Relaxed structures: PdV on amorphous Al2O3

The learned potential PET-MAD made the oxide and the electrode by melting and quenching. DFT then relaxed the atoms toward forces of 0.1 eV/Å.

A periodic stack of oxide and electrode (Al58O87Pd43V42), relaxed in r2SCAN:
230
Lattice="10.5 0 0 0 10.5 0 0 0 28.1447" pbc="T T T"
O 8.848 2.632 0.032
O 0.809 6.894 0.195
Al 1.6 3.187 0.323
O 9.058 5.986 0.315
O 6.407 6.958 0.392
O 4.268 10.429 0.439
Al 8.316 10.365 0.409
O 8.836 8.555 0.476
O 3.308 2.75 0.642
Al 4.638 1.552 0.763
O 0.184 4.168 0.889
O 1.723 9.604 0.984
Al 5.084 5.993 1.057
O 0.868 1.647 1.316
Al 7.416 7.998 1.345
O 3.45 6.505 1.384
Al 10.438 5.807 1.516
O 6.865 9.599 1.503
Al 9.108 2.546 1.792
O 8.467 0.873 1.913
O 5.698 1.56 2.18
O 7.742 3.638 2.414
O 5.771 5.312 2.488
Al 1.929 9.689 2.697
Al 6.859 0.286 2.782
O 1.095 6.382 2.776
Al 7.63 5.36 3.023
Al 2.768 6.696 2.954
O 7.4 7.261 2.956
Al 0.905 1.484 3.092
O 9.379 5.684 3.125
Al 6.405 2.774 3.219
O 10.146 2.739 3.269
O 2.603 0.704 3.351
O 0.319 10.236 3.402
O 2.684 8.347 3.625
O 3.329 5.42 4.009
O 6.048 9.627 4.095
O 7.19 1.481 4.183
O 5.1 3.403 4.221
Al 5.151 5.19 4.151
Al 0.087 6.341 4.237
Al 6.605 7.957 4.354
O 7.054 4.987 4.686
O 5.271 6.874 4.835
Al 10.47 3.277 4.92
O 1.309 2.15 4.977
Al 10.498 9.686 5.049
Al 2.541 0.94 5.129
O 0.367 7.902 5.066
O 0.747 4.921 5.194
Al 2.343 8.408 5.447
Al 2.535 5.116 5.599
Al 5.272 10.256 5.611
O 4.199 1.201 5.704
O 1.645 10.014 5.747
Al 7.787 1.491 5.844
O 8.976 2.968 5.815
O 7.553 8.035 5.839
Al 4.841 2.881 5.901
O 9.119 10.434 5.851
O 4.091 8.986 6.027
Al 7.677 4.181 6.146
O 2.768 6.817 6.197
O 3.656 4.06 6.361
Al 4.497 7.298 6.404
O 6.536 2.849 6.478
O 6.705 0.143 6.591
Al 8.01 9.468 6.886
O 8.144 5.462 7.181
Al 7.286 6.945 7.307
O 5.593 6.973 7.643
O 8.023 8.288 8.235
Pd 0.223 2.122 8.75
Pd 9.472 5.563 9.063
Pd 9.052 10.44 9.452
Pd 0.309 8.186 9.581
Pd 5.752 8.72 9.589
Pd 8.393 2.689 9.847
Pd 1.742 5.764 9.858
Pd 1.668 10.493 9.946
Pd 4.455 1.482 10.23
V 8.315 7.995 10.15
Pd 2.052 2.693 10.614
Pd 4.153 4.531 10.638
V 6.816 0.465 10.682
V 0.026 4.045 10.816
V 3.9 9.612 10.969
V 10.294 1.347 11.075
V 8.238 5.122 11.141
Pd 6.244 6.378 11.102
V 10.282 6.624 11.376
Pd 3.753 7.067 11.458
Pd 6.352 3.135 11.604
Pd 9.477 9.428 11.948
V 6.535 9.008 12.001
Pd 1.571 8.45 12.107
V 1.963 5.28 12.299
V 8.84 2.936 12.383
Pd 2.236 0.579 12.527
V 5.243 0.786 12.526
Pd 3.684 2.813 12.732
Pd 8.186 7.212 12.805
V 0.937 3.107 13.014
V 4.726 5.02 13.082
V 4.038 9.248 13.083
Pd 7.704 0.84 13.173
V 9.986 4.936 13.382
Pd 10.326 0.861 13.642
Pd 7.441 4.765 13.737
Pd 5.503 7.227 13.835
V 2.757 6.788 13.968
Pd 0.045 7.331 14.115
Pd 5.915 2.69 14.355
V 8.812 9.443 14.52
V 1.337 9.583 14.547
Pd 6.165 9.721 14.743
V 4.095 0.955 14.83
V 3.465 4.132 14.842
Pd 1.836 1.93 15.054
V 9.22 2.568 15.098
V 7.716 6.988 15.226
Pd 1.229 5.024 15.322
Pd 3.641 8.99 15.537
Pd 5.622 5.185 15.774
Pd 9.153 5.059 15.964
V 7.387 1.122 16.161
V 3.497 6.486 16.29
V 1.517 7.652 16.332
V 10.281 0.225 16.435
V 7.188 3.399 16.546
V 5.726 7.856 16.513
V 9.683 7.877 16.526
V 4.466 2.327 16.648
V 7.685 9.048 16.867
V 2.428 0.177 17.085
V 1.238 2.692 17.21
V 5.146 0.015 17.263
V 9.367 2.494 17.539
V 7.456 6.328 17.715
Pd 2.979 4.489 17.755
V 0.209 5.81 17.758
V 3.626 8.737 18.168
Pd 5.67 4.096 18.395
Pd 0.615 8.947 18.378
Pd 6.763 1.736 18.616
Pd 4.837 6.538 18.565
Pd 8.782 10.355 18.625
V 0.652 1.115 18.846
Pd 3.301 1.997 18.812
V 2.148 6.783 18.77
Pd 8.647 4.538 18.944
V 9.077 7.537 19.027
V 6.613 8.381 19.014
Pd 0.774 3.881 19.381
Pd 5.092 10.342 19.717
Pd 2.44 10.128 19.839
Pd 9.228 2.141 20.126
Al 6.681 5.856 20.432
O 2.139 6.344 20.617
O 6.242 2.154 20.885
O 9.631 7.583 20.866
O 5.162 5.012 21.132
O 6.781 7.673 21.133
O 7.592 4.738 21.549
Al 3.65 5.867 21.501
Al 0.639 6.831 21.515
Al 9.297 4.22 21.737
O 7.993 10.051 21.845
Al 6.805 0.806 21.908
Al 8.388 8.373 21.885
Al 6.144 3.606 22.029
O 0.067 5.351 22.285
O 4.043 7.403 22.312
Al 5.479 8.415 22.288
O 5.296 10.245 22.425
O 1.242 7.774 22.841
O 2.975 5.177 23.003
O 7.128 2.097 23.137
O 4.401 2.586 23.135
Al 4.275 0.803 23.522
O 9.326 3.75 23.499
O 8.959 7.775 23.468
O 6.001 4.44 23.725
O 6.356 7.724 23.672
Al 2.676 6.939 23.771
O 2.635 0.638 23.918
Al 3.164 3.686 23.988
Al 0.239 4.813 24.119
Al 8.39 2.528 24.301
Al 5.815 6.095 24.287
Al 0.063 7.788 24.325
O 1.444 3.455 24.382
Al 5.641 2.797 24.655
O 1.042 6.301 24.741
O 2.915 8.504 24.718
O 0.295 9.522 24.809
O 5.36 0.965 24.942
O 4.215 6.426 24.938
Al 7.819 7.922 24.883
Al 1.997 9.97 24.973
O 9.685 1.542 25.059
O 7.873 9.717 25.245
O 4.131 3.486 25.511
Al 0.435 2.712 25.646
O 7.2 2.714 25.557
O 6.96 6.468 25.634
Al 9.487 10.365 25.669
Al 4.168 7.944 25.808
O 9.41 7.629 25.925
O 10.051 4.21 26.009
Al 6.342 10.402 25.986
O 5.454 8.957 26.203
O 2.082 10.252 26.732
O 1.18 2.14 27.077
Al 6.614 5.797 27.181
Al 7.205 2.551 27.334
Al 4.053 3.717 27.304
O 3.263 7.774 27.323
O 9.838 0.005 27.424
O 7.208 0.66 27.36
O 7.484 4.376 27.401
Al 9.26 4.322 27.622
O 2.423 4.652 27.553
O 4.961 5.234 27.634
Al 9.756 7.425 27.615
O 5.466 2.577 27.709
Al 0.949 0.533 27.982
Al 2.432 6.353 27.96
Al 3.067 9.439 27.951

A periodic stack of oxide and electrode (Al58O87Pd43V42), relaxed in r2SCAN:
230
Lattice="10.5 0 0 0 10.5 0 0 0 27.4635" pbc="T T T"
O 9.926 0.795 0.026
O 2.399 1.584 0.332
O 7.122 2.247 0.346
O 6.792 7.317 0.603
O 2.196 9.639 0.623
Al 2.158 7.769 0.771
Al 8.263 0.984 0.862
Al 0.309 9.781 0.94
O 4.072 7.903 1.149
O 5.116 3.428 1.189
Al 6.942 3.93 1.219
O 0.319 2.963 1.267
Al 1.449 4.436 1.328
O 2.281 6.136 1.508
O 0.527 8.09 1.657
Al 2.463 0.594 1.755
O 10.409 5.181 2.048
O 8.693 0.389 2.411
O 6.67 5.352 2.383
Al 7.129 7.038 2.376
O 0.874 0.256 2.456
O 8.01 3.373 2.511
Al 9.738 3.594 2.508
Al 4.165 3.077 2.651
O 2.678 4.047 2.711
Al 10.456 6.805 2.712
O 3.722 1.308 2.83
Al 4.405 8.144 2.891
O 8.74 7.143 3.141
Al 2.673 5.763 3.181
O 6.146 8.312 3.187
Al 10.001 0.741 3.487
O 4.11 6.582 3.74
O 10.118 2.505 3.868
O 1.263 6.521 3.918
O 3.576 9.354 3.911
O 5.291 3.516 3.981
Al 7.1 4.281 3.955
Al 3.972 0.62 4.515
O 8.977 4.882 4.557
O 5.849 0.296 4.841
O 6.751 5.902 4.928
Al 8.447 6.6 4.932
Al 6.366 9.063 4.865
O 9.899 10.408 5.046
O 3.005 2.47 5.118
O 7.572 2.936 5.206
Al 9.342 3.313 5.281
Al 5.087 6.358 5.306
O 7.881 8.394 5.423
Al 4.431 3.447 5.57
Al 1.113 6.399 5.719
O 5.082 8.104 5.731
O 9.985 7.169 5.751
Al 3.403 8.792 5.754
Al 6.702 1.558 5.923
O 1.193 4.668 5.924
Al 9.525 8.873 5.96
O 4.303 5.066 6.13
O 3.448 0.025 6.158
Al 1.63 3.024 6.217
O 2.272 7.611 6.239
O 10.393 2.359 6.423
O 5.173 2.198 6.606
Al 9.633 0.754 6.75
O 7.918 0.85 6.879
O 10.034 9.681 7.419
Al 3.881 1.198 7.549
O 2.473 2.376 7.65
Pd 4.062 5.499 8.483
Pd 7.534 5.708 8.579
Pd 10.016 3.797 8.707
Pd 7.886 8.471 8.889
Pd 2.362 7.794 8.963
Pd 5.159 10.045 8.979
Pd 2.293 0.056 9.221
V 1.782 2.717 9.433
Pd 5.468 2.256 9.529
Pd 9.869 6.688 9.494
Pd 7.775 0.647 9.642
Pd 1.565 5.284 9.628
Pd 10.383 9.453 9.655
Pd 5.54 7.49 9.761
V 5.788 4.882 10.07
Pd 7.9 3.445 10.248
Pd 10.272 1.64 10.544
Pd 3.558 3.906 10.738
V 3.575 9.133 10.83
V 3.518 6.446 10.874
V 7.732 6.616 10.946
V 10.011 4.56 11.056
V 3.69 1.283 11.209
V 7.32 8.983 11.198
V 5.743 0.23 11.319
V 1.14 7.752 11.261
V 1.399 10.351 11.684
V 8.036 1.558 12.025
V 5.891 3.015 12.002
V 1.775 2.285 12.076
V 5.508 5.643 12.23
Pd 9.528 9.256 12.197
V 5.254 8.282 12.306
Pd 1.642 5.061 12.41
Pd 9.701 6.588 12.621
Pd 7.834 4.626 12.824
V 2.837 7.813 12.847
Pd 10.158 3.105 13.202
V 3.586 0.068 13.28
V 3.679 3.293 13.257
Pd 7.179 7.189 13.689
Pd 7.123 10.027 13.674
V 5.592 1.442 13.753
V 9.555 0.609 14.017
Pd 1.21 9.316 13.965
Pd 3.718 5.785 14.214
V 7.821 2.501 14.289
Pd 1.559 1.48 14.446
V 5.593 4.011 14.471
Pd 1.088 6.701 14.581
Pd 4.748 8.407 14.745
Pd 9.247 8.672 14.827
V 1.79 4.075 14.923
V 9.614 4.997 14.876
V 3.799 1.998 15.434
V 5.384 0.038 15.936
V 7.5 4.207 16.015
Pd 5.861 6.236 16.018
V 6.939 8.732 16.045
Pd 2.779 9.965 16
V 0.285 0.049 16.124
V 8.188 0.717 16.098
V 10.036 2.773 16.055
V 2.982 7.166 16.434
V 6.013 2.453 16.461
V 3.826 4.32 16.52
Pd 8.544 6.656 16.453
V 0.539 7.997 16.679
V 1.023 5.235 16.854
V 1.814 2.528 17.122
Pd 9.06 9.199 17.64
V 9.152 4.612 17.796
Pd 3.976 1.207 17.918
Pd 4.361 8.85 17.873
Pd 6.634 0.084 18.089
Pd 8.053 2.465 18.143
V 1.721 9.333 18.206
Pd 10.369 0.997 18.265
Pd 4.585 6.166 18.348
Pd 6.809 7.754 18.309
V 2.189 6.915 18.437
Pd 5.453 3.612 18.512
V 0.168 3.57 18.724
Pd 10.155 6.811 18.745
Pd 2.734 4.249 18.795
O 1.948 9.621 20.212
Al 3.333 0.264 20.257
O 4.669 1.523 20.413
O 7.798 8.15 20.433
O 7.46 0.516 20.473
Al 8.842 1.963 20.673
O 10.276 3.178 20.669
O 9.923 0.496 20.805
O 4.879 4.065 20.903
Al 8.597 9.644 20.968
O 2.337 1.606 21.132
Al 5.88 0.566 21.214
O 4.642 9.721 21.178
Al 3.803 2.767 21.358
Al 0.702 9.946 21.387
Al 7.417 6.904 21.526
Al 1.187 2.859 21.62
O 5.577 6.904 21.598
O 10.098 8.626 21.74
O 2.423 4.099 21.896
O 7.374 5.102 21.857
Al 5.574 5.17 21.944
Al 4.679 8.302 22.177
O 8.411 2.386 22.495
O 8.226 9.913 22.743
O 6.126 1.201 22.81
Al 8.262 4.082 23.027
O 8.021 7.272 23.13
O 1.163 10.283 23.13
O 4.024 2.662 23.209
O 3.236 8.298 23.233
O 0.743 2.569 23.338
Al 3.303 4.244 23.423
Al 9.277 8.54 23.359
Al 7.795 0.922 23.584
O 4.846 5.154 23.615
O 5.621 8.692 23.648
O 9.658 4.74 23.915
Al 1.755 8.843 23.992
Al 0.52 1.057 24.197
Al 5.174 1.743 24.248
O 0.268 7.965 24.312
Al 6.971 7.894 24.413
Al 0.577 3.908 24.471
O 7.355 4.162 24.597
O 9.371 0.681 24.7
O 2.149 4.774 24.658
Al 4.211 9.185 24.679
O 4.108 0.462 24.847
O 6.692 0.93 25.107
O 8.32 8.766 25.109
Al 5.73 4.866 25.202
O 6.6 6.54 25.511
O 2.582 9.253 25.498
O 1.454 1.304 25.64
O 5.131 3.174 25.671
Al 8.817 4.462 25.681
O 10.22 3.371 25.96
Al 0.093 7.468 26.012
O 5.287 8.794 26.149
Al 9.046 10.1 26.135
O 9.351 6.225 26.236
Al 2.64 5.43 26.312
Al 2.909 0.436 26.368
O 4.371 5.901 26.423
Al 6.107 10.384 26.425
O 1.687 6.938 26.623
Al 7.737 6.458 26.875
O 10.226 8.953 26.862
Al 0.8 2.296 27.123
O 1.976 4.098 27.173
O 7.614 4.724 27.188
Al 5.123 7.374 27.23
O 4.781 0.734 27.251
Al 5.394 2.376 27.252
O 7.628 10.178 27.277

A periodic stack of oxide and electrode (Al58O87Pd43V42), relaxed in r2SCAN:
230
Lattice="10.5 0 0 0 10.5 0 0 0 28.1153" pbc="T T T"
O 8.447 8.235 0.1
O 0.691 0.634 0.323
O 6.166 10.458 0.35
O 8.349 1.809 0.519
O 5.847 7.312 0.48
Al 6.592 5.75 0.61
Al 6.763 8.782 0.68
Al 9.557 7.018 0.769
Al 9.879 1.363 1.222
Al 2.192 1.313 1.335
Al 3.579 5.977 1.305
O 5.099 4.904 1.365
Al 2.058 8.64 1.516
O 8.14 6.148 1.596
O 0.567 7.543 1.723
Al 7.19 0.805 1.768
O 3.192 2.652 2.038
O 6.083 2.087 2.187
O 3.351 7.577 2.241
Al 4.884 3.289 2.308
O 2.305 5.156 2.343
O 7.083 9.466 2.325
O 2.353 10.251 2.294
O 0.675 1.999 2.393
O 8.957 0.735 2.618
Al 1.163 6.338 3.019
Al 8.361 5.923 3.296
O 10.111 5.602 3.363
Al 2.501 3.524 3.46
Al 10.191 1.232 3.752
O 4.255 4.025 3.852
Al 2.384 0.148 4.042
O 7.994 4.342 3.995
Al 7.019 8.945 4
Al 3.704 7.746 4.079
O 8.135 7.423 4.214
O 1.801 7.325 4.335
O 5.561 7.948 4.277
O 2.781 1.807 4.499
Al 9.963 4.3 4.589
O 0.666 10.468 4.567
O 1.325 4.232 4.673
O 3.435 9.434 4.743
O 9.877 2.522 4.85
O 7.245 10.319 5.053
Al 4.485 4.752 5.427
O 3.991 6.457 5.372
O 5.547 2.216 5.703
Al 7.526 4.206 5.732
Al 3.853 2.029 5.945
Al 8.691 7.098 5.917
Al 5.61 7.152 5.924
O 6.107 5.257 5.951
O 9.033 5.316 5.967
Al 6.859 1.147 6.143
Al 1.314 7.349 6.073
O 10.131 8.073 6.067
Al 0.274 9.757 6.21
O 3.388 3.735 6.436
O 7.97 2.626 6.504
Al 1.672 4.302 6.467
Al 9.732 2.191 6.649
Al 3.507 9.517 6.569
O 7.212 7.685 6.681
O 1.828 8.946 6.739
O 1.517 5.929 6.947
O 9.928 0.512 6.99
O 3.537 0.682 6.992
O 4.905 8.523 6.998
O 0.459 3.292 7.178
O 6.717 0.255 7.721
Al 6.493 8.949 7.806
Pd 3.334 4.076 9.13
Pd 3.959 0.743 9.255
Pd 5.855 3.181 9.295
Pd 0.444 4.143 9.314
Pd 6.052 6.032 9.375
Pd 8.328 4.162 9.518
Pd 8.816 6.817 9.485
V 6.587 0.793 9.622
Pd 9.126 1.403 9.737
Pd 0.251 9.589 9.722
Pd 1.455 1.717 10.105
Pd 0.94 6.931 10.062
Pd 7.125 8.766 10.127
Pd 2.953 8.842 10.224
V 3.349 6.242 10.665
V 3.896 2.398 11.024
V 5.125 7.575 11.104
V 1.986 4.185 11.233
V 5.089 4.642 11.295
V 7.36 3.09 11.448
V 9.891 5.324 11.426
V 9.276 8.39 11.435
Pd 5.268 10.232 11.491
V 9.993 2.965 11.588
V 2.782 0.286 11.81
V 0.051 0.504 11.791
V 7.852 0.465 11.836
Pd 7.411 5.89 11.868
V 1.006 8.752 12.08
Pd 1.895 6.433 12.691
Pd 5.32 2.121 12.91
V 2.022 2.23 12.865
Pd 6.97 8.444 12.86
V 4.796 6.46 13.117
Pd 3.456 8.716 13.172
Pd 9.517 6.951 13.443
Pd 3.524 4.277 13.554
V 6.412 4.269 13.631
V 0.735 4.371 13.563
V 8.933 4.403 13.74
V 9.283 9.852 13.658
Pd 7.845 2.059 13.946
V 10.294 1.883 14.026
Pd 1.406 0.009 14.159
V 6.421 10.415 14.202
V 7.312 6.453 14.465
Pd 3.993 0.547 14.673
Pd 0.757 8.065 14.859
Pd 3.021 6.717 15.112
V 5.247 8.15 15.061
V 4.614 2.964 15.419
V 1.945 2.763 15.513
V 7.89 8.572 15.484
Pd 5.229 5.489 15.641
Pd 0.765 5.275 15.85
V 2.847 9.273 15.945
V 8.667 0.566 16.012
Pd 7.443 4.108 15.997
V 6.349 1.537 16.108
Pd 9.818 2.938 16.293
V 8.99 6.244 16.38
V 10.004 9.213 16.555
V 5.46 9.66 16.68
Pd 1.067 0.745 16.911
V 3.206 4.746 16.977
V 3.506 1.734 17.123
V 6.675 6.915 17.099
Pd 1.644 7.449 17.337
V 4.165 7.394 17.444
V 1.368 3.505 17.741
V 5.475 3.563 17.669
V 7.696 10.289 17.956
Pd 7.676 2.41 18.25
Pd 8.557 7.998 18.388
Pd 3.19 9.733 18.37
Pd 7.938 5.181 18.497
V 9.687 0.823 18.646
Pd 5.367 0.971 18.625
Pd 0.085 5.761 18.607
Pd 0.462 9.158 18.851
Pd 5.269 5.692 19.004
Pd 5.814 8.648 18.984
V 2.586 6.012 19.058
Pd 3.476 3.3 19.227
Pd 9.928 3.328 19.286
O 9.624 0.488 20.626
Al 8.492 9.426 20.649
Al 8.164 1.806 20.924
O 2.932 6.419 21.033
O 10.204 8.665 21.135
O 2.475 9.622 21.298
O 7.325 0.192 21.394
O 6.862 2.992 21.407
O 3.748 3.554 21.412
O 6.58 5.65 21.361
O 4.682 1.004 21.469
O 5.133 8.508 21.537
Al 0.625 10.159 21.539
O 1.364 1.422 21.56
Al 3.336 8.084 21.664
Al 2.975 0.767 21.861
Al 5.217 2.71 21.852
O 9.246 2.966 21.855
O 7.914 8.148 21.934
Al 6.393 7.233 21.994
Al 5.772 10.173 22.024
Al 7.77 4.48 22.131
Al 2.884 4.925 22.075
Al 9.512 7.388 22.104
O 9.249 5.644 22.196
Al 0.426 2.743 22.322
O 1.209 4.393 22.515
O 0.717 9.857 23.328
Al 0.034 5.426 23.423
O 0.234 7.191 23.419
O 3.035 7.802 23.391
O 2.999 0.923 23.63
O 5.258 2.669 23.623
O 3.678 5.182 23.638
O 5.932 7.165 23.729
O 5.489 10.267 23.747
O 7.44 4.651 23.87
O 0.441 2.191 24.012
Al 1.435 8.271 24.218
Al 1.423 0.59 24.407
Al 4.255 6.761 24.401
Al 4.528 1.256 24.508
Al 4.645 4.007 24.649
Al 6.845 5.984 24.771
O 10.363 4.833 25.061
Al 5.519 9.334 25.3
O 3.753 2.742 25.502
O 5.288 5.434 25.468
O 1.963 9.501 25.468
Al 0.184 3.057 25.57
O 1.793 6.916 25.627
O 8.239 6.626 25.739
O 4.341 8.019 25.728
O 4.729 0.277 26.002
O 7.041 9.069 25.986
O 1.241 1.338 26.088
O 10.029 9.244 26.338
Al 9.029 5.128 26.433
Al 8.534 8.381 26.4
O 9.155 3.244 26.458
Al 2.835 7.967 26.648
Al 2.583 2.393 26.705
O 1.524 3.829 26.729
Al 1.404 5.644 26.849
Al 0.94 10.083 26.934
O 6.092 2.425 27.093
Al 7.678 2.933 27.435
Al 5.147 1.057 27.523
O 7.548 4.75 27.587
O 10.242 5.942 27.589
O 2.79 6.335 27.847
O 2.132 8.988 27.92
O 3.339 1.437 27.983

A periodic stack of oxide and electrode (Al58O87Pd43V42), relaxed in r2SCAN:
230
Lattice="10.5 0 0 0 10.5 0 0 0 27.502" pbc="T T T"
O 8.029 0.23 0.066
Al 4.719 5.05 0.445
Al 7.433 7.015 0.487
O 8.047 2.611 0.641
O 5.26 3.3 0.613
O 5.693 6.454 0.664
O 4.432 0.703 1.03
O 3.075 5.299 1.058
O 3.563 8.434 1.056
Al 1.941 7.589 1.247
Al 2.817 10.152 1.19
O 0.491 6.41 1.282
Al 0.584 2.124 1.351
O 6.75 8.541 1.419
O 1.302 3.683 1.487
Al 8.33 0.854 1.681
Al 6.735 3.095 1.687
O 2.028 1.189 1.929
Al 5.124 7.922 1.882
O 1.319 9.188 1.942
O 8.319 6.812 2.098
O 8.982 9.791 2.357
O 6.787 1.408 2.492
O 9.761 1.744 2.458
Al 1.95 5.061 2.511
Al 5.222 0.62 2.639
O 6.564 4.405 2.735
Al 9.886 6.287 2.705
Al 7.932 8.431 2.753
O 2.422 6.821 2.929
O 4.99 9.448 3.034
Al 0.025 9.32 3.18
Al 2.651 2.238 3.253
O 3.058 3.969 3.477
O 5.36 7.011 3.483
O 0.393 5.101 3.606
O 9.892 7.755 3.75
O 4.185 1.531 3.759
Al 6.421 5.604 3.979
Al 10.113 1.574 4.159
O 1.318 1.993 4.38
Al 2.965 7.255 4.54
O 7.446 8.57 4.476
Al 5.656 8.855 4.594
O 10.236 10.367 4.584
O 7.899 6.002 4.819
Al 3.716 4.368 5.111
O 8.772 2.031 5.212
O 1.729 8.404 5.206
O 5.822 0.087 5.28
O 5.407 4.832 5.324
Al 8.836 7.388 5.271
Al 0.78 5.071 5.356
O 2.544 5.688 5.407
O 4.191 8.283 5.486
Al 4.508 1.417 5.582
Al 7.204 1.142 5.801
O 3.358 2.881 5.98
O 5.997 2.372 6.134
O 10.359 6.347 6.069
O 3.037 0.474 6.2
Al 1.766 1.991 6.167
O 0.604 3.572 6.259
Al 2.93 9.231 6.343
Al 9.672 10.348 6.338
O 9.623 8.606 6.489
Al 0.689 7.791 6.57
Al 6.318 4.044 6.746
O 0.263 1.179 6.837
Al 9.611 2.705 6.838
O 8.195 3.891 6.95
O 8.137 0.342 7.004
O 1.981 8.404 7.637
V 8.423 4.622 8.616
Pd 6.119 5.79 8.641
Pd 4.606 3.46 8.674
Pd 8.643 6.956 8.886
Pd 6.704 8.791 8.851
Pd 7.349 0.811 9.19
Pd 3.878 10.274 9.21
V 2.232 7.62 9.398
Pd 2.93 5.308 9.54
Pd 9.626 2.324 9.568
Pd 1.98 2.723 9.712
Pd 0.107 5.117 9.787
Pd 1.281 0.063 10.03
Pd 4.685 7.689 9.987
V 5.248 1.687 10.224
Pd 7.033 3.567 10.151
Pd 0.041 8.026 10.304
V 5.703 10.055 11.021
V 7.424 7.855 11.059
Pd 9.325 10.267 11.102
V 2.767 8.847 11.214
V 3.221 1.292 11.335
V 6.075 5.87 11.334
V 8.584 5.911 11.345
Pd 4.378 3.77 11.479
V 7.734 1.516 11.604
V 0.518 1.833 11.743
V 3.394 6.251 11.748
V 9.394 3.538 11.781
Pd 1.582 4.231 12
V 1.172 6.831 12.119
V 5.437 1.454 12.811
Pd 6.937 3.773 12.79
Pd 5.276 7.993 12.792
Pd 9.345 7.995 12.85
Pd 7.34 9.854 12.941
Pd 0.951 9.613 12.969
Pd 3.626 10.219 13.309
Pd 9.47 1.105 13.602
Pd 9.999 5.446 13.594
V 7.351 6.34 13.555
Pd 3.177 2.756 13.697
Pd 4.865 5.4 13.737
V 2.827 7.613 13.791
V 0.401 3.14 14.116
V 2.209 5.3 14.301
V 1.51 1.096 14.56
V 7.267 1.463 14.588
V 5.569 3.124 14.865
V 8.355 3.644 14.883
Pd 7.928 8.332 15.104
Pd 5.666 9.778 15.085
V 0.464 7.475 15.174
V 4.727 7.373 15.426
V 2.31 9.389 15.43
V 10.25 9.966 15.561
Pd 3.926 1.176 15.775
V 8.96 6.155 15.932
Pd 6.54 5.433 16.038
V 0.33 4.713 16.149
V 1.963 3.052 16.223
Pd 3.961 4.458 16.213
V 9.813 1.9 16.301
V 2.392 6.703 16.513
Pd 7.842 0.157 16.591
V 6.357 2.719 16.837
V 3.951 8.915 17.101
V 1.75 0.643 17.197
V 6.413 8.356 17.217
V 9.243 8.422 17.297
Pd 8.617 4.045 17.43
V 1.125 8.843 17.616
Pd 5.563 0.354 17.998
Pd 4.777 6.381 17.953
V 10.489 6.427 17.994
V 10.026 0.298 18.331
Pd 3.622 2.351 18.284
Pd 0.626 2.787 18.337
Pd 2.272 4.911 18.297
Pd 7.655 6.571 18.325
Pd 7.909 1.756 18.665
V 3.406 10.305 19.035
Pd 2.625 7.534 19.057
Pd 7.739 9.474 19.081
V 4.965 8.508 19.467
O 9.736 6.1 19.743
Al 9.472 7.882 20.141
O 10.385 0.736 20.285
O 2.828 0.267 20.81
O 7.885 2.044 20.844
Al 1.096 10.101 20.847
Al 3.647 2.01 21.007
O 7.605 4.702 21.128
O 0.516 8.418 21.053
O 5.059 3.194 21.198
Al 9.39 5.093 21.197
Al 9.547 1.926 21.263
O 10.318 3.526 21.295
O 8.136 7.554 21.32
O 5.422 8.302 21.338
Al 6.782 3.179 21.519
O 2.676 3.383 21.704
O 0.555 5.899 21.862
Al 1.254 4.261 22.126
Al 4.154 4.519 22.095
Al 1.669 7.324 22.097
Al 7.005 8.712 22.073
O 3.061 5.982 22.174
O 3.074 8.443 22.249
O 5.526 5.739 22.253
Al 7.287 6.145 22.3
Al 4.417 7.201 22.538
O 1.267 0.035 22.629
O 7.224 10.254 22.656
O 4.031 1.147 22.803
Al 3.024 10.142 22.774
O 8.86 5.586 22.945
O 9.456 1.404 23.002
O 6.626 2.434 23.284
Al 7.769 1.083 23.523
O 6.94 7.595 23.474
Al 10.389 6.083 23.692
O 4.409 3.898 23.837
O 0.772 4.47 23.816
O 0.992 7.523 23.821
Al 0.301 0.699 23.893
Al 4.935 2.2 23.909
O 4.601 6.947 24.447
O 2.984 9.553 24.531
O 0.958 2.04 24.872
Al 4.822 5.232 24.933
Al 6.247 7.54 25.088
Al 0.236 3.633 25.227
Al 1.455 8.59 25.203
O 7.962 0.736 25.261
O 9.696 6.108 25.301
O 0.502 10.124 25.298
O 6.578 5.549 25.372
O 4.697 1.422 25.599
O 8.98 3.406 25.638
O 5.642 9.349 25.676
Al 4.094 10.169 25.717
Al 8.275 5.118 25.784
Al 1.377 1.035 26.306
Al 7.308 9.795 26.297
O 3.947 4.749 26.369
O 7.52 8.001 26.368
O 0.871 4.656 26.54
Al 8.655 1.812 26.664
O 1.258 7.619 26.742
O 2.661 10.384 26.89
O 2.596 2.45 27.006
Al 10.488 6.226 26.962
O 10.465 1.567 27.292
Al 4.291 2.017 27.293
Al 2.299 4.167 27.386
O 8.629 5.764 27.395
